Relaxed structures: I4/mmm In(001) on I4/mmm WSi2(001)

5 cells of In(001) on 5 of WSi2(001), with [1-20] along [120]; the film is strained by −3.1% and −3.1% in the plane and +6.8% along its normal. The learned potential PET-MAD placed the film on the substrate, for up to three pairs of terminations. DFT then relaxed up to 6 Å on each side of the interface, with the rest of the substrate held and the rest of the film rigid, and the same atoms of each slab alone.

The interface (In25Si30W15), relaxed in r2SCAN+rVV10:
70
Lattice="3.2036 6.4072 0 -6.4072 3.2036 0 0 0 35.84" pbc="T T F"
Si -1.596 1.6 6.646
Si -4.8 4.804 6.646
Si -1.596 4.804 6.646
Si 1.607 4.804 6.646
Si -1.596 8.007 6.646
W -6.405 3.203 7.923
W -3.201 3.203 7.923
W 0.003 3.203 7.923
W -3.201 6.407 7.923
W 0.003 6.407 7.923
Si -1.598 1.6 9.173
Si -4.802 4.804 9.173
Si -1.598 4.804 9.173
Si 1.605 4.804 9.173
Si -1.598 8.007 9.173
Si -6.406 3.203 10.479
Si -3.202 3.203 10.479
Si 0.001 3.203 10.479
Si -3.202 6.406 10.479
Si 0.001 6.406 10.479
W -1.602 1.602 11.768
W -4.805 4.805 11.768
W -1.602 4.805 11.768
W 1.602 4.805 11.768
W -1.602 8.009 11.768
Si -6.404 3.204 13.062
Si -3.207 3.203 13.062
Si 0.004 3.204 13.056
Si -3.203 6.407 13.059
Si -0.004 6.406 13.056
Si -1.602 1.601 14.369
Si -4.809 4.802 14.379
Si -1.609 4.804 14.374
Si 1.609 4.806 14.374
Si -1.598 8.012 14.379
W -0.01 3.203 15.623
W -3.203 6.407 15.641
W 0.01 6.407 15.625
W -3.219 3.215 15.695
W -3.188 9.6 15.698
Si -1.604 1.603 16.877
Si -4.828 4.85 16.932
Si -1.589 4.841 16.914
Si 1.591 4.766 16.913
Si -1.577 7.967 16.933
In -2.692 3.021 18.903
In 2.736 6.597 18.887
In 0.011 4.817 19.106
In -4.444 5.555 19.461
In -1.932 7.267 19.468
In -0.386 2.593 21.461
In 0.425 7.042 21.461
In -4.791 3.211 21.648
In 2.228 4.543 21.852
In -2.202 5.088 21.864
In -0.629 0.327 24.374
In -2.551 2.889 24.374
In 0.012 4.812 24.374
In -4.473 5.452 24.374
In -1.91 7.374 24.374
In -0.309 2.563 26.846
In -4.794 3.204 26.846
In -2.231 5.126 26.846
In 0.332 7.048 26.846
In -4.153 7.689 26.846
In -0.629 0.324 29.316
In -2.551 2.887 29.316
In 0.011 4.809 29.316
In -4.473 5.45 29.316
In -1.911 7.372 29.316

The strained slab of I4/mmm In(001) alone (In25), relaxed in r2SCAN+rVV10:
25
Lattice="3.2036 6.4072 0 -6.4072 3.2036 0 0 0 23.04" pbc="T T F"
In -0.612 0.312 6.394
In -2.536 2.873 6.388
In 0.027 4.796 6.386
In -4.457 5.439 6.386
In -1.894 7.36 6.382
In -0.292 2.553 8.918
In -4.776 3.193 8.917
In -2.214 5.116 8.913
In 0.348 7.037 8.917
In -4.135 7.677 8.916
In -0.616 0.321 11.514
In -2.538 2.884 11.514
In 0.025 4.806 11.514
In -4.46 5.447 11.514
In -1.897 7.369 11.514
In -0.296 2.557 13.987
In -4.781 3.198 13.987
In -2.218 5.12 13.987
In 0.345 7.042 13.987
In -4.14 7.683 13.987
In -0.616 0.319 16.457
In -2.539 2.881 16.457
In 0.024 4.803 16.457
In -4.461 5.444 16.457
In -1.898 7.366 16.457
